Relaxed structures from a DFT study of interstitial C at the 1/2⟨110⟩ edge dislocation in Rh (Fm-3m)

They can include metastable forms and reference structures, such as a clean host or a free molecule. Learned potentials proposed many of the starting structures, and made any amorphous part.

The defect in the dipole's cell (CRh744), relaxed in PBEsol with the first 496 atoms held:
745
Lattice="41.6992 0 0 0.0692 26.1953 2.3156 0 0 9.2623" pbc="T T T"
Rh 16.78 1.034 0.742
Rh 14 1.176 0.719
Rh 0.006 1.285 0.7
Rh 11.214 1.309 0.691
Rh 2.791 1.379 0.671
Rh 5.601 1.407 0.656
Rh 8.422 1.389 0.664
Rh 22.491 7.32 0.716
Rh 25.157 7.276 0.715
Rh 27.825 7.275 0.715
Rh 30.493 7.317 0.715
Rh 19.832 7.403 0.717
Rh 33.156 7.396 0.716
Rh 17.188 7.516 0.725
Rh 35.806 7.503 0.72
Rh 38.43 7.634 0.739
Rh 19.55 0.901 0.766
Rh 14.578 7.658 0.751
Rh 12.017 7.824 0.811
Rh 41.007 7.792 0.788
Rh 1.848 7.905 0.868
Rh 4.384 7.889 0.949
Rh 9.481 7.899 0.9
Rh 6.939 7.875 0.963
Rh 7.033 3.547 1.344
Rh 12.718 3.399 1.441
Rh 1.308 3.503 1.411
Rh 9.903 3.521 1.391
Rh 4.162 3.551 1.354
Rh 20.998 3.008 1.517
Rh 18.252 3.119 1.499
Rh 15.493 3.253 1.474
Rh 40.213 3.371 1.452
Rh 21.224 9.548 1.485
Rh 23.859 9.484 1.477
Rh 26.498 9.463 1.474
Rh 29.138 9.481 1.477
Rh 31.776 9.541 1.483
Rh 18.597 9.649 1.496
Rh 34.407 9.638 1.492
Rh 15.987 9.783 1.515
Rh 37.022 9.764 1.509
Rh 13.395 9.936 1.548
Rh 39.62 9.91 1.537
Rh 21.361 16.123 1.467
Rh 18.775 16.253 1.508
Rh 16.181 16.405 1.539
Rh 0.509 10.043 1.577
Rh 3.093 10.103 1.615
Rh 5.663 10.103 1.632
Rh 8.229 10.099 1.623
Rh 10.809 10.058 1.59
Rh 13.569 16.535 1.557
Rh 0.388 16.619 1.567
Rh 10.941 16.633 1.568
Rh 3.026 16.684 1.574
Rh 5.665 16.708 1.577
Rh 8.304 16.691 1.575
Rh 5.607 5.671 1.94
Rh 2.731 5.662 2.002
Rh 8.459 5.662 1.965
Rh 11.401 5.601 2.108
Rh 16.992 5.339 2.244
Rh 35.967 5.327 2.25
Rh 14.24 5.472 2.208
Rh 38.702 5.452 2.223
Rh 41.498 5.583 2.156
Rh 22.575 11.704 2.241
Rh 25.194 11.664 2.229
Rh 20.159 18.365 2.249
Rh 7.062 25.436 2.25
Rh 22.426 5.138 2.272
Rh 25.132 5.09 2.277
Rh 19.714 5.225 2.262
Rh 19.958 11.789 2.258
Rh 17.351 11.916 2.278
Rh 35.662 11.901 2.276
Rh 38.263 12.043 2.299
Rh 14.754 12.065 2.305
Rh 12.157 12.201 2.336
Rh 40.862 12.181 2.328
Rh 17.592 18.531 2.305
Rh 14.976 18.669 2.328
Rh 1.667 18.846 2.336
Rh 12.33 18.779 2.334
Rh 4.334 18.893 2.336
Rh 7.002 18.897 2.336
Rh 9.669 18.858 2.336
Rh 18.145 25.012 2.33
Rh 15.367 25.154 2.306
Rh 12.598 25.284 2.283
Rh 1.52 25.368 2.266
Rh 4.286 25.429 2.251
Rh 9.834 25.385 2.261
Rh 1.765 12.274 2.36
Rh 4.365 12.309 2.383
Rh 6.959 12.308 2.386
Rh 9.555 12.281 2.368
Rh 15.391 1.105 3.046
Rh 12.607 1.247 3.021
Rh 40.314 1.221 3.028
Rh 1.398 1.339 3
Rh 4.191 1.401 2.976
Rh 7.014 1.404 2.972
Rh 9.82 1.358 2.991
Rh 23.824 7.293 3.031
Rh 26.491 7.27 3.03
Rh 29.16 7.291 3.031
Rh 21.16 7.357 3.032
Rh 31.826 7.352 3.031
Rh 34.484 7.447 3.033
Rh 18.507 7.456 3.035
Rh 15.878 7.583 3.05
Rh 37.122 7.566 3.042
Rh 21.312 13.932 3.018
Rh 20.932 0.843 3.093
Rh 18.166 0.966 3.069
Rh 13.291 7.742 3.093
Rh 39.725 7.71 3.074
Rh 0.58 7.864 3.14
Rh 18.713 14.05 3.051
Rh 16.117 14.2 3.079
Rh 13.514 14.338 3.102
Rh 39.507 14.319 3.099
Rh 0.423 14.427 3.116
Rh 10.9 14.44 3.12
Rh 3.044 14.491 3.131
Rh 5.663 14.512 3.139
Rh 8.281 14.496 3.134
Rh 16.527 20.783 3.133
Rh 13.798 20.905 3.111
Rh 0.26 20.987 3.099
Rh 11.084 21.003 3.098
Rh 2.967 21.057 3.092
Rh 5.671 21.086 3.089
Rh 8.376 21.067 3.091
Rh 3.115 7.908 3.229
Rh 10.748 7.88 3.169
Rh 19.302 20.645 3.183
Rh 5.66 7.875 3.282
Rh 8.213 7.888 3.255
Rh 2.727 3.541 3.696
Rh 5.598 3.55 3.658
Rh 8.47 3.543 3.677
Rh 11.318 3.47 3.736
Rh 22.369 2.965 3.84
Rh 19.627 3.06 3.824
Rh 16.875 3.184 3.803
Rh 14.108 3.325 3.774
Rh 38.828 3.302 3.783
Rh 41.604 3.441 3.75
Rh 22.541 9.511 3.796
Rh 25.179 9.468 3.791
Rh 27.818 9.467 3.79
Rh 30.457 9.506 3.795
Rh 19.909 9.594 3.805
Rh 33.093 9.586 3.803
Rh 17.29 9.713 3.82
Rh 35.717 9.698 3.815
Rh 38.323 9.835 3.837
Rh 14.689 9.859 3.846
Rh 20.069 16.18 3.804
Rh 17.48 16.331 3.841
Rh 1.567 23.199 3.843
Rh 9.782 23.215 3.841
Rh 4.304 23.256 3.836
Rh 7.043 23.263 3.835
Rh 12.102 10.006 3.884
Rh 40.914 9.983 3.872
Rh 1.802 10.084 3.913
Rh 4.38 10.106 3.942
Rh 6.945 10.101 3.946
Rh 9.517 10.087 3.924
Rh 14.877 16.474 3.865
Rh 12.256 16.589 3.879
Rh 40.77 16.573 3.879
Rh 1.706 16.656 3.886
Rh 4.346 16.701 3.892
Rh 6.985 16.704 3.892
Rh 9.623 16.667 3.887
Rh 18.038 22.864 3.904
Rh 15.274 23.003 3.876
Rh 12.524 23.124 3.856
Rh 9.921 5.642 4.338
Rh 4.181 5.672 4.271
Rh 7.027 5.668 4.258
Rh 1.252 5.631 4.398
Rh 15.623 5.404 4.545
Rh 12.839 5.542 4.488
Rh 40.089 5.519 4.515
Rh 26.503 11.659 4.543
Rh 23.779 5.109 4.591
Rh 21.071 5.178 4.583
Rh 18.355 5.279 4.57
Rh 37.33 5.388 4.554
Rh 21.266 11.741 4.565
Rh 23.885 11.679 4.55
Rh 18.653 11.848 4.583
Rh 16.052 11.989 4.606
Rh 36.964 11.971 4.602
Rh 13.456 12.138 4.636
Rh 39.562 12.115 4.629
Rh 18.882 18.449 4.597
Rh 16.289 18.604 4.635
Rh 13.655 18.728 4.648
Rh 16.755 25.083 4.633
Rh 13.981 25.221 4.61
Rh 0.14 25.319 4.592
Rh 11.216 25.34 4.587
Rh 2.901 25.405 4.573
Rh 5.673 25.44 4.565
Rh 8.449 25.417 4.569
Rh 0.464 12.235 4.659
Rh 10.856 12.248 4.668
Rh 3.066 12.298 4.689
Rh 5.662 12.311 4.703
Rh 8.256 12.3 4.695
Rh 0.334 18.808 4.651
Rh 11.001 18.823 4.651
Rh 3 18.874 4.652
Rh 5.669 18.9 4.652
Rh 8.336 18.883 4.652
Rh 19.538 24.941 4.658
Rh 0.006 1.285 5.331
Rh 11.214 1.309 5.322
Rh 2.791 1.379 5.302
Rh 5.601 1.407 5.287
Rh 8.422 1.389 5.295
Rh 22.491 7.32 5.347
Rh 25.157 7.276 5.346
Rh 27.825 7.275 5.346
Rh 30.493 7.317 5.347
Rh 19.832 7.403 5.348
Rh 33.156 7.396 5.347
Rh 22.613 13.896 5.318
Rh 20.012 13.984 5.35
Rh 19.55 0.901 5.397
Rh 16.78 1.034 5.373
Rh 14 1.176 5.35
Rh 17.188 7.516 5.356
Rh 35.806 7.503 5.351
Rh 38.43 7.634 5.37
Rh 14.578 7.658 5.382
Rh 12.017 7.824 5.443
Rh 41.007 7.792 5.419
Rh 17.415 14.124 5.381
Rh 14.817 14.272 5.407
Rh 12.208 14.394 5.427
Rh 40.813 14.378 5.423
Rh 1.733 14.465 5.44
Rh 9.59 14.474 5.443
Rh 15.16 20.847 5.436
Rh 1.614 21.026 5.41
Rh 9.729 21.04 5.409
Rh 12.44 20.958 5.419
Rh 4.32 21.077 5.406
Rh 7.023 21.083 5.405
Rh 1.848 7.905 5.5
Rh 9.481 7.899 5.531
Rh 4.354 14.506 5.452
Rh 6.972 14.509 5.454
Rh 17.906 20.715 5.468
Rh 4.384 7.889 5.58
Rh 6.939 7.875 5.594
Rh 1.308 3.503 6.042
Rh 7.033 3.547 5.975
Rh 9.903 3.521 6.022
Rh 4.162 3.551 5.985
Rh 20.998 3.008 6.148
Rh 18.252 3.119 6.13
Rh 15.493 3.252 6.105
Rh 12.718 3.399 6.072
Rh 40.213 3.371 6.083
Rh 21.224 9.548 6.116
Rh 23.859 9.484 6.108
Rh 26.498 9.463 6.105
Rh 29.138 9.481 6.108
Rh 31.776 9.541 6.114
Rh 18.597 9.649 6.127
Rh 34.407 9.638 6.123
Rh 15.987 9.783 6.147
Rh 37.022 9.764 6.14
Rh 21.361 16.123 6.098
Rh 18.775 16.253 6.139
Rh 5.673 23.266 6.15
Rh 13.395 9.936 6.179
Rh 39.62 9.91 6.169
Rh 0.509 10.043 6.208
Rh 3.093 10.103 6.246
Rh 10.809 10.058 6.221
Rh 16.181 16.405 6.17
Rh 13.569 16.535 6.188
Rh 0.388 16.619 6.198
Rh 10.941 16.633 6.199
Rh 3.026 16.684 6.205
Rh 5.665 16.708 6.208
Rh 8.304 16.691 6.206
Rh 19.427 22.79 6.237
Rh 16.654 22.935 6.205
Rh 13.897 23.066 6.181
Rh 0.198 23.155 6.166
Rh 2.935 23.233 6.154
Rh 8.413 23.245 6.153
Rh 11.152 23.174 6.163
Rh 5.663 10.103 6.263
Rh 8.229 10.099 6.254
Rh 2.731 5.662 6.633
Rh 5.607 5.671 6.571
Rh 8.459 5.662 6.597
Rh 11.401 5.601 6.739
Rh 14.24 5.472 6.839
Rh 41.498 5.583 6.787
Rh 22.426 5.138 6.903
Rh 25.132 5.09 6.908
Rh 19.714 5.225 6.893
Rh 16.992 5.339 6.875
Rh 35.967 5.327 6.881
Rh 38.702 5.452 6.854
Rh 22.575 11.704 6.872
Rh 25.194 11.664 6.86
Rh 19.958 11.789 6.889
Rh 17.351 11.916 6.909
Rh 35.662 11.901 6.907
Rh 38.263 12.043 6.93
Rh 14.754 12.065 6.936
Rh 20.159 18.365 6.88
Rh 17.592 18.531 6.936
Rh 15.367 25.154 6.937
Rh 12.598 25.284 6.914
Rh 1.52 25.368 6.897
Rh 4.286 25.429 6.883
Rh 7.062 25.436 6.881
Rh 9.834 25.385 6.892
Rh 12.157 12.201 6.967
Rh 40.862 12.181 6.959
Rh 1.765 12.274 6.991
Rh 4.365 12.309 7.014
Rh 6.959 12.308 7.017
Rh 9.555 12.281 6.999
Rh 14.976 18.669 6.959
Rh 1.667 18.846 6.967
Rh 12.33 18.779 6.965
Rh 4.334 18.893 6.967
Rh 7.002 18.897 6.967
Rh 9.669 18.858 6.967
Rh 18.145 25.012 6.961
Rh 1.398 1.339 7.631
Rh 4.191 1.401 7.607
Rh 7.014 1.404 7.603
Rh 9.82 1.358 7.622
Rh 21.312 13.932 7.649
Rh 20.932 0.843 7.724
Rh 18.166 0.966 7.7
Rh 15.391 1.105 7.677
Rh 12.607 1.247 7.652
Rh 40.314 1.221 7.659
Rh 23.824 7.293 7.662
Rh 26.491 7.27 7.661
Rh 29.16 7.291 7.662
Rh 21.16 7.357 7.663
Rh 31.826 7.352 7.662
Rh 34.484 7.447 7.663
Rh 18.507 7.456 7.666
Rh 15.878 7.583 7.681
Rh 37.122 7.566 7.673
Rh 13.291 7.742 7.723
Rh 39.725 7.71 7.705
Rh 18.713 14.05 7.682
Rh 16.117 14.2 7.711
Rh 13.514 14.338 7.733
Rh 39.507 14.319 7.73
Rh 0.423 14.427 7.747
Rh 13.798 20.905 7.742
Rh 0.26 20.987 7.73
Rh 11.084 21.003 7.729
Rh 2.967 21.057 7.723
Rh 5.671 21.086 7.721
Rh 8.376 21.067 7.722
Rh 0.58 7.864 7.771
Rh 10.748 7.88 7.8
Rh 10.9 14.44 7.751
Rh 3.044 14.491 7.762
Rh 5.663 14.512 7.77
Rh 8.281 14.496 7.765
Rh 19.302 20.645 7.814
Rh 16.527 20.783 7.764
Rh 3.115 7.909 7.86
Rh 5.66 7.875 7.913
Rh 8.213 7.888 7.885
Rh 2.727 3.541 8.327
Rh 5.598 3.55 8.288
Rh 8.47 3.543 8.308
Rh 16.874 3.183 8.434
Rh 14.108 3.325 8.405
Rh 38.828 3.302 8.414
Rh 41.604 3.441 8.381
Rh 11.318 3.469 8.366
Rh 22.541 9.511 8.427
Rh 25.179 9.468 8.421
Rh 27.818 9.467 8.421
Rh 30.457 9.506 8.426
Rh 19.909 9.594 8.436
Rh 33.093 9.586 8.434
Rh 35.717 9.698 8.446
Rh 20.069 16.18 8.434
Rh 22.369 2.965 8.471
Rh 19.627 3.06 8.455
Rh 17.29 9.713 8.451
Rh 38.323 9.835 8.468
Rh 14.689 9.859 8.477
Rh 12.102 10.006 8.515
Rh 40.914 9.983 8.503
Rh 1.802 10.084 8.544
Rh 17.48 16.331 8.471
Rh 14.877 16.474 8.496
Rh 12.256 16.589 8.51
Rh 40.77 16.573 8.51
Rh 1.706 16.656 8.517
Rh 4.346 16.701 8.523
Rh 6.985 16.704 8.523
Rh 9.623 16.667 8.518
Rh 18.038 22.864 8.535
Rh 15.274 23.003 8.507
Rh 12.524 23.124 8.487
Rh 1.567 23.199 8.474
Rh 9.782 23.215 8.472
Rh 4.304 23.256 8.467
Rh 7.043 23.263 8.466
Rh 4.38 10.106 8.573
Rh 6.945 10.101 8.577
Rh 9.517 10.087 8.555
Rh 4.181 5.672 8.902
Rh 7.027 5.668 8.889
Rh 1.251 5.631 9.029
Rh 9.921 5.642 8.969
Rh 12.839 5.542 9.119
Rh 40.089 5.519 9.145
Rh 23.779 5.109 9.221
Rh 21.071 5.178 9.214
Rh 18.355 5.279 9.201
Rh 15.623 5.404 9.176
Rh 37.33 5.388 9.185
Rh 21.266 11.741 9.196
Rh 23.885 11.679 9.181
Rh 26.503 11.659 9.174
Rh 18.653 11.848 9.214
Rh 16.052 11.989 9.237
Rh 36.964 11.971 9.233
Rh 18.882 18.449 9.228
Rh 13.981 25.221 9.241
Rh 0.14 25.319 9.223
Rh 11.216 25.34 9.218
Rh 2.901 25.405 9.204
Rh 5.673 25.44 9.196
Rh 8.449 25.417 9.2
Rh 13.456 12.138 9.266
Rh 39.562 12.115 9.259
Rh 0.464 12.235 9.29
Rh 10.856 12.248 9.299
Rh 3.066 12.298 9.32
Rh 5.662 12.311 9.334
Rh 8.256 12.3 9.326
Rh 16.289 18.604 9.266
Rh 13.655 18.728 9.279
Rh 0.334 18.808 9.282
Rh 11.001 18.823 9.282
Rh 3 18.874 9.282
Rh 5.669 18.9 9.283
Rh 8.336 18.883 9.282
Rh 19.538 24.941 9.289
Rh 16.755 25.083 9.264
Rh 22.613 13.896 9.949
Rh 20.012 13.984 9.981
Rh 17.415 14.124 10.012
Rh 14.817 14.272 10.038
Rh 1.614 21.026 10.041
Rh 9.729 21.04 10.04
Rh 12.44 20.958 10.05
Rh 4.32 21.078 10.036
Rh 7.023 21.083 10.036
Rh 12.208 14.394 10.057
Rh 40.813 14.378 10.054
Rh 1.733 14.465 10.071
Rh 4.354 14.506 10.083
Rh 6.972 14.509 10.085
Rh 9.59 14.474 10.074
Rh 17.906 20.715 10.099
Rh 15.16 20.847 10.066
Rh 16.654 22.935 10.836
Rh 13.897 23.066 10.812
Rh 0.198 23.155 10.796
Rh 2.935 23.233 10.785
Rh 8.413 23.245 10.784
Rh 11.152 23.174 10.794
Rh 5.673 23.266 10.781
Rh 19.427 22.79 10.867
Rh 36.159 1.026 0.743
Rh 38.929 1.157 0.723
Rh 25.078 0.743 0.8
Rh 27.856 0.738 0.8
Rh 22.311 0.799 0.788
Rh 30.628 0.789 0.781
Rh 33.393 0.897 0.763
Rh 23.941 16.069 1.432
Rh 26.509 16.059 1.422
Rh 29.077 16.064 1.437
Rh 23.737 2.935 1.528
Rh 26.476 2.906 1.531
Rh 29.215 2.929 1.526
Rh 31.953 3.003 1.515
Rh 34.697 3.113 1.5
Rh 37.449 3.237 1.48
Rh 31.66 16.107 1.479
Rh 34.249 16.244 1.514
Rh 36.845 16.389 1.541
Rh 39.458 16.517 1.558
Rh 25.231 18.283 2.099
Rh 27.78 18.279 2.107
Rh 27.813 11.66 2.23
Rh 30.433 11.696 2.243
Rh 22.694 18.27 2.167
Rh 30.325 18.264 2.183
Rh 27.836 5.089 2.276
Rh 30.541 5.135 2.271
Rh 33.249 5.218 2.262
Rh 33.053 11.779 2.259
Rh 32.86 18.351 2.27
Rh 35.439 18.521 2.312
Rh 38.06 18.651 2.329
Rh 40.706 18.762 2.334
Rh 32.161 24.877 2.341
Rh 34.939 25.013 2.327
Rh 37.703 25.142 2.307
Rh 40.462 25.264 2.287
Rh 23.708 24.794 2.387
Rh 26.515 24.774 2.398
Rh 29.32 24.785 2.378
Rh 20.925 24.879 2.357
Rh 37.542 1.09 3.049
Rh 23.912 13.872 2.99
Rh 26.506 13.855 2.98
Rh 29.103 13.866 2.992
Rh 31.706 13.921 3.023
Rh 26.466 0.733 3.117
Rh 23.693 0.765 3.111
Rh 29.246 0.752 3.104
Rh 32.009 0.836 3.086
Rh 34.774 0.958 3.067
Rh 34.306 14.04 3.053
Rh 36.904 14.183 3.078
Rh 33.808 20.633 3.145
Rh 36.55 20.767 3.121
Rh 39.256 20.887 3.108
Rh 22.186 20.538 3.317
Rh 25.077 20.497 3.418
Rh 27.912 20.492 3.43
Rh 30.821 20.516 3.387
Rh 25.225 16.063 3.738
Rh 27.791 16.057 3.742
Rh 25.107 2.913 3.846
Rh 27.848 2.907 3.844
Rh 30.584 2.959 3.837
Rh 33.323 3.053 3.823
Rh 36.071 3.172 3.806
Rh 22.652 16.086 3.763
Rh 30.365 16.074 3.771
Rh 32.953 16.169 3.813
Rh 35.545 16.319 3.845
Rh 38.149 16.456 3.867
Rh 20.819 22.72 3.941
Rh 32.282 22.702 3.921
Rh 35.045 22.86 3.9
Rh 37.792 22.99 3.874
Rh 40.532 23.105 3.856
Rh 23.646 22.635 3.997
Rh 26.498 22.624 4.029
Rh 29.346 22.62 4.005
Rh 23.96 18.269 4.442
Rh 26.506 18.284 4.405
Rh 29.055 18.264 4.449
Rh 21.428 18.301 4.526
Rh 31.591 18.289 4.548
Rh 26.485 5.084 4.592
Rh 29.188 5.106 4.589
Rh 31.894 5.172 4.582
Rh 34.607 5.271 4.572
Rh 29.123 11.672 4.551
Rh 31.744 11.73 4.566
Rh 34.36 11.836 4.582
Rh 34.143 18.445 4.609
Rh 36.746 18.588 4.638
Rh 39.381 18.709 4.648
Rh 36.321 25.076 4.632
Rh 39.083 25.204 4.612
Rh 22.316 24.827 4.688
Rh 25.109 24.776 4.711
Rh 27.928 24.772 4.711
Rh 30.748 24.813 4.663
Rh 33.542 24.939 4.651
Rh 25.209 13.86 5.298
Rh 27.802 13.851 5.298
Rh 30.403 13.883 5.321
Rh 25.079 0.742 5.431
Rh 27.86 0.732 5.425
Rh 22.311 0.799 5.419
Rh 30.628 0.789 5.41
Rh 33.393 0.895 5.39
Rh 36.159 1.024 5.373
Rh 38.928 1.156 5.354
Rh 33.007 13.974 5.355
Rh 35.605 14.111 5.381
Rh 38.205 14.252 5.404
Rh 35.195 20.705 5.441
Rh 37.905 20.829 5.428
Rh 40.612 20.939 5.417
Rh 32.466 20.571 5.472
Rh 20.723 20.583 5.552
Rh 23.649 20.508 5.699
Rh 26.491 20.496 5.737
Rh 29.341 20.5 5.728
Rh 31.952 3.002 6.146
Rh 34.696 3.111 6.13
Rh 37.449 3.236 6.111
Rh 29.071 16.045 6.064
Rh 23.94 16.069 6.064
Rh 26.505 16.059 6.052
Rh 31.659 16.108 6.104
Rh 34.246 16.248 6.145
Rh 23.737 2.934 6.16
Rh 26.478 2.902 6.161
Rh 29.215 2.928 6.157
Rh 36.844 16.39 6.173
Rh 39.457 16.517 6.189
Rh 30.857 22.648 6.21
Rh 33.657 22.793 6.225
Rh 36.423 22.928 6.198
Rh 39.164 23.049 6.179
Rh 25.072 22.628 6.332
Rh 27.924 22.617 6.331
Rh 22.226 22.663 6.283
Rh 25.229 18.284 6.729
Rh 27.78 18.272 6.729
Rh 30.305 18.219 6.81
Rh 22.693 18.269 6.798
Rh 27.836 5.089 6.907
Rh 30.541 5.135 6.902
Rh 33.249 5.218 6.893
Rh 27.811 11.658 6.861
Rh 30.433 11.695 6.874
Rh 33.053 11.779 6.889
Rh 32.847 18.38 6.901
Rh 35.437 18.52 6.942
Rh 37.703 25.141 6.937
Rh 40.462 25.264 6.918
Rh 38.06 18.651 6.96
Rh 40.706 18.761 6.965
Rh 23.711 24.793 7.016
Rh 26.52 24.768 7.028
Rh 29.36 24.769 6.999
Rh 20.926 24.879 6.988
Rh 32.138 24.867 6.974
Rh 34.935 25.008 6.956
Rh 23.911 13.871 7.621
Rh 26.505 13.854 7.611
Rh 29.101 13.86 7.623
Rh 26.471 0.729 7.744
Rh 23.693 0.765 7.742
Rh 29.24 0.757 7.739
Rh 32.013 0.84 7.718
Rh 34.777 0.961 7.697
Rh 37.543 1.091 7.68
Rh 31.704 13.919 7.653
Rh 34.306 14.041 7.683
Rh 36.904 14.182 7.709
Rh 39.262 20.886 7.737
Rh 31.038 20.462 7.764
Rh 33.869 20.629 7.757
Rh 36.561 20.768 7.75
Rh 22.191 20.537 7.948
Rh 25.075 20.499 8.048
Rh 27.856 20.475 8.046
Rh 36.072 3.173 8.437
Rh 22.652 16.085 8.394
Rh 25.224 16.063 8.37
Rh 27.788 16.052 8.372
Rh 30.363 16.064 8.401
Rh 32.955 16.166 8.439
Rh 25.107 2.913 8.476
Rh 27.845 2.91 8.476
Rh 30.584 2.96 8.467
Rh 33.324 3.054 8.454
Rh 35.544 16.32 8.476
Rh 38.148 16.456 8.497
Rh 32.296 22.738 8.546
Rh 35.052 22.86 8.528
Rh 37.796 22.99 8.504
Rh 40.533 23.106 8.488
Rh 23.644 22.637 8.629
Rh 29.336 22.628 8.586
Rh 20.82 22.72 8.571
Rh 26.491 22.625 8.658
Rh 26.506 18.283 9.038
Rh 23.959 18.27 9.074
Rh 29.049 18.254 9.075
Rh 26.484 5.085 9.223
Rh 29.188 5.106 9.221
Rh 31.894 5.172 9.214
Rh 34.607 5.272 9.203
Rh 29.122 11.672 9.183
Rh 31.743 11.73 9.198
Rh 34.359 11.837 9.213
Rh 21.428 18.3 9.157
Rh 31.584 18.251 9.179
Rh 34.138 18.454 9.239
Rh 39.083 25.204 9.244
Rh 36.746 18.587 9.271
Rh 39.38 18.709 9.28
Rh 22.317 24.828 9.319
Rh 25.107 24.777 9.34
Rh 27.937 24.762 9.339
Rh 30.744 24.845 9.308
Rh 33.545 24.94 9.284
Rh 36.323 25.077 9.262
C 30.828 21.52 9.424
Rh 25.21 13.86 9.929
Rh 27.804 13.857 9.931
Rh 30.403 13.884 9.954
Rh 33.006 13.973 9.985
Rh 35.605 14.113 10.013
Rh 38.205 14.252 10.035
Rh 40.611 20.94 10.049
Rh 35.202 20.706 10.074
Rh 37.909 20.829 10.058
Rh 32.458 20.533 10.156
Rh 20.722 20.582 10.182
Rh 23.646 20.51 10.331
Rh 29.341 20.48 10.338
Rh 26.484 20.49 10.376
Rh 36.427 22.927 10.831
Rh 39.163 23.05 10.812
Rh 22.224 22.664 10.915
Rh 33.702 22.798 10.871
Rh 25.071 22.627 10.966
Rh 27.879 22.624 10.986
Rh 30.814 22.705 11.004
